Relaxed point defects in CoRuAl2 (Fm-3m)

Each is one defect in a periodic cell, named by the atoms that it adds and removes. Nearby atoms may have rearranged, and its site needn't be the most stable one. Unless it was free, the lattice is the bulk crystal's, which may come from another functional.

One Co vacancy (Al44Co21Ru22, net moment 1.3 μB), relaxed in r2SCAN:
87
Lattice="-8.7436 5.8291 -2.9145 5.834 -2.9097 -8.7485 -8.7485 -5.834 -2.9097" pbc="T T T"
Al -7.288 -4.376 -13.108
Al -7.287 -1.45 -13.111
Al -10.188 -1.442 -13.102
Co -5.821 -5.838 -11.659
Ru -11.659 -2.914 -11.663
Co -8.751 -2.914 -11.665
Ru -5.822 -2.912 -11.664
Co -5.82 0.01 -11.66
Ru -8.733 0.011 -11.65
Al -4.386 -7.273 -10.188
Al -7.282 -4.366 -10.205
Al -4.378 -4.377 -10.196
Al -1.449 -4.377 -10.199
Al -13.121 -1.451 -10.203
Al -10.197 -1.452 -10.203
Al -7.284 -1.461 -10.204
Al -4.375 -1.45 -10.198
Al -1.449 -1.448 -10.198
Al -4.382 1.446 -10.19
Al -1.44 1.448 -10.192
Al -7.276 1.46 -10.195
Co -2.914 -5.836 -8.752
Ru -2.911 -2.915 -8.751
Ru 2.925 -2.912 -8.751
Co -2.909 0.008 -8.754
Co -5.817 2.917 -8.752
Ru -5.842 -5.822 -8.733
Co -11.662 -2.917 -8.745
Ru -8.747 -2.919 -8.745
Co -5.828 -2.913 -8.742
Co 0.007 -2.912 -8.743
Ru -11.66 -0.004 -8.74
Co -8.743 0 -8.742
Ru -5.838 -0.006 -8.736
Ru 0.014 -0.005 -8.737
Al -10.206 -4.37 -7.279
Al -7.29 -4.365 -7.276
Al -4.368 -4.375 -7.288
Al -1.461 -4.373 -7.285
Al -13.129 -1.458 -7.291
Al -10.199 -1.46 -7.284
Al -7.296 -1.462 -7.281
Al -4.363 -1.453 -7.292
Al -1.459 -1.455 -7.289
Al 1.47 -1.456 -7.281
Al -10.197 1.458 -7.288
Al -7.291 1.461 -7.284
Al -4.368 1.45 -7.297
Al -1.452 1.455 -7.293
Co -5.842 -5.831 -5.821
Ru -11.672 -2.91 -5.836
Co -8.749 -2.923 -5.819
Ru -5.82 -2.908 -5.837
Co -2.915 -2.914 -5.83
Ru 0.002 -2.911 -5.833
Ru -14.584 -0.002 -5.822
Co -11.665 -0.002 -5.83
Ru -8.747 0 -5.821
Co -5.831 -0.002 -5.831
Ru -2.911 0.005 -5.828
Co 0.004 0.003 -5.828
Co -8.744 2.921 -5.821
Ru -5.817 2.907 -5.84
Al -10.218 -4.363 -4.381
Al -7.276 -4.361 -4.383
Al -4.383 -4.375 -4.377
Al -10.21 -1.467 -4.375
Al -7.283 -1.465 -4.374
Al -4.374 -1.453 -4.369
Al -1.461 -1.462 -4.369
Al 1.463 -1.464 -4.37
Al -10.209 1.462 -4.374
Al -7.28 1.463 -4.376
Al -4.376 1.452 -4.367
Al -7.272 4.359 -4.385
Ru -8.747 -2.926 -2.912
Co -5.839 -2.924 -2.912
Ru -2.925 -2.925 -2.923
Co -8.746 -0.002 -2.912
Ru -5.836 -0.002 -2.909
Co -2.907 0 -2.908
Ru 0.001 0 -2.91
Ru -8.745 2.921 -2.912
Co -5.837 2.923 -2.914
Al -4.372 -1.464 -1.462
Al -1.47 -1.472 -1.471
Al -4.37 1.462 -1.464

One Ru vacancy (Al44Co22Ru21), relaxed in r2SCAN:
87
Lattice="-8.7436 5.8291 -2.9145 5.834 -2.9097 -8.7485 -8.7485 -5.834 -2.9097" pbc="T T T"
Al -10.167 -1.426 -13.084
Al -7.317 -1.424 -13.084
Co -2.912 -8.74 -11.656
Co -5.831 -5.831 -11.655
Ru -11.64 -2.892 -11.657
Co -8.743 -2.924 -11.658
Ru -5.848 -2.891 -11.658
Co -2.91 -2.917 -11.653
Co -5.807 0.003 -11.656
Ru -2.894 -5.829 -11.637
Al -4.382 -7.294 -10.208
Al -7.287 -4.37 -10.201
Al -4.381 -4.364 -10.208
Al -1.422 -4.403 -10.171
Al 1.427 -4.402 -10.169
Al -13.122 -1.462 -10.197
Al -4.36 -1.462 -10.196
Al -1.454 -1.456 -10.203
Al -10.168 -1.425 -10.235
Al -7.319 -1.423 -10.234
Al -7.318 1.428 -10.235
Al -4.359 1.468 -10.196
Al -1.452 1.464 -10.207
Ru -8.746 -2.892 -8.763
Co -5.832 -2.91 -8.751
Ru -11.635 -0.002 -8.766
Ru -5.847 0.003 -8.767
Ru -5.841 -5.83 -8.743
Co -2.934 -5.83 -8.748
Co -11.66 -2.912 -8.745
Ru -2.894 -2.936 -8.746
Co 0.002 -2.903 -8.746
Ru 2.899 -2.934 -8.747
Co -8.746 0.003 -8.724
Co -2.91 0.004 -8.749
Ru 0.004 0.004 -8.747
Co -5.829 2.914 -8.749
Al -10.199 -4.368 -7.29
Al -7.298 -4.367 -7.291
Al -4.373 -4.37 -7.288
Al -1.424 -4.403 -7.321
Al -10.207 -1.46 -7.279
Al -7.285 -1.457 -7.285
Al -4.369 -1.456 -7.299
Al -1.458 -1.455 -7.287
Al 1.459 -1.457 -7.288
Al -13.115 -1.447 -7.284
Al -10.212 1.466 -7.276
Al -7.283 1.459 -7.282
Al -4.369 1.46 -7.299
Al -1.458 1.46 -7.288
Co -5.83 -5.83 -5.83
Ru -11.663 -2.919 -5.826
Co -8.749 -2.915 -5.825
Ru -5.829 -2.916 -5.839
Co -2.912 -2.919 -5.833
Ru -0.001 -2.937 -5.848
Ru -14.574 0.02 -5.808
Co -11.663 0.002 -5.823
Ru -8.746 -0.001 -5.817
Co -5.826 -0.003 -5.831
Ru -2.912 0.002 -5.83
Co -0.002 0.002 -5.833
Co -8.745 2.913 -5.825
Ru -5.826 2.916 -5.828
Al -10.206 -4.377 -4.356
Al -7.292 -4.376 -4.374
Al -4.363 -4.383 -4.38
Al -13.117 -1.462 -4.369
Al -10.206 -1.461 -4.356
Al -7.29 -1.46 -4.371
Al -4.368 -1.457 -4.377
Al -1.46 -1.47 -4.371
Al 1.452 -1.463 -4.378
Al -10.202 1.453 -4.368
Al -7.277 1.45 -4.365
Al -4.376 1.451 -4.366
Al -7.279 4.379 -4.368
Co -5.83 -2.92 -2.931
Ru -2.94 -2.915 -2.889
Ru -5.829 -0.025 -2.893
Co -2.915 -0.005 -2.911
Ru -0.001 0.001 -2.918
Ru -8.734 2.913 -2.913
Co -5.824 2.915 -2.913
Al -1.453 -1.455 -1.458
Al -4.369 1.457 -1.458

One Al vacancy (Al43Co22Ru22, net moment 2.9 μB), relaxed in r2SCAN:
87
Lattice="-8.7436 5.8291 -2.9145 5.834 -2.9097 -8.7485 -8.7485 -5.834 -2.9097" pbc="T T T"
Ru -10.123 -1.538 -13.201
Co -5.829 -5.818 -11.677
Ru -11.657 -2.931 -11.664
Ru -5.858 -2.904 -11.686
Ru -8.731 -0.002 -11.664
Co -5.841 -0.002 -11.665
Co -8.759 -2.903 -11.639
Al -1.399 1.524 -10.263
Al -4.386 -7.288 -10.213
Al -7.277 -4.38 -10.197
Al -4.381 -4.364 -10.224
Al -1.453 -4.36 -10.212
Al -13.113 -1.471 -10.202
Al -10.204 -1.455 -10.182
Al -7.28 -1.454 -10.185
Al -4.369 -1.454 -10.217
Al -1.458 -1.451 -10.205
Al -4.388 1.447 -10.202
Al -7.275 1.468 -10.188
Co -2.878 -5.867 -8.786
Ru -5.821 -5.835 -8.757
Ru -2.914 -2.92 -8.752
Ru 2.911 -2.913 -8.756
Ru 0.001 0.031 -8.773
Co -11.668 -2.919 -8.742
Ru -8.742 -2.923 -8.733
Co -5.825 -2.919 -8.745
Co 0.004 -2.917 -8.746
Co 5.81 -2.901 -8.746
Ru -11.677 -0.004 -8.732
Co -8.738 0.004 -8.747
Ru -5.826 -0.006 -8.739
Co -2.913 0.011 -8.75
Co -5.819 2.914 -8.744
Al -10.206 -4.376 -7.271
Al -7.285 -4.377 -7.284
Al -4.37 -4.373 -7.294
Al -1.455 -4.379 -7.284
Al -10.201 -1.462 -7.288
Al -7.279 -1.468 -7.281
Al -4.375 -1.47 -7.28
Al -1.451 -1.451 -7.301
Al 1.453 -1.445 -7.299
Al -10.196 1.459 -7.291
Al -7.279 1.468 -7.284
Al -4.385 1.452 -7.27
Al -1.46 1.451 -7.276
Al -13.157 -1.42 -7.249
Co -5.829 -5.835 -5.85
Ru -11.687 -2.898 -5.836
Co -8.744 -2.922 -5.814
Ru -5.833 -2.943 -5.805
Co -2.915 -2.923 -5.831
Ru -0.001 -2.908 -5.832
Co -11.645 0.001 -5.832
Ru -8.734 0.003 -5.836
Co -5.827 -0.003 -5.828
Ru -2.908 -0.006 -5.829
Co 0.003 0.003 -5.83
Co -8.742 2.919 -5.826
Ru -5.829 2.937 -5.81
Al -10.229 -4.364 -4.386
Al -4.364 -1.456 -4.381
Al -1.457 -1.461 -4.355
Al 1.458 -1.457 -4.38
Al -13.148 -1.433 -4.411
Al -10.216 -1.448 -4.385
Al -7.289 -1.449 -4.38
Al -13.188 1.402 -4.429
Al -10.197 1.467 -4.366
Al -7.29 1.461 -4.374
Al -4.37 1.455 -4.38
Al -7.232 -4.431 -4.305
Al -4.402 -4.412 -4.348
Al -7.249 4.397 -4.347
Ru -8.746 -2.919 -2.93
Co -5.843 -2.898 -2.907
Ru -2.943 -2.945 -2.916
Co -8.753 -0.004 -2.925
Ru -5.828 0 -2.919
Co -2.916 -0.001 -2.916
Ru 0.023 0.003 -2.891
Ru -8.726 2.941 -2.912
Co -5.831 2.901 -2.916
Al -4.369 -1.454 -1.461
Al -1.474 -1.475 -1.476
Al -4.374 1.462 -1.459
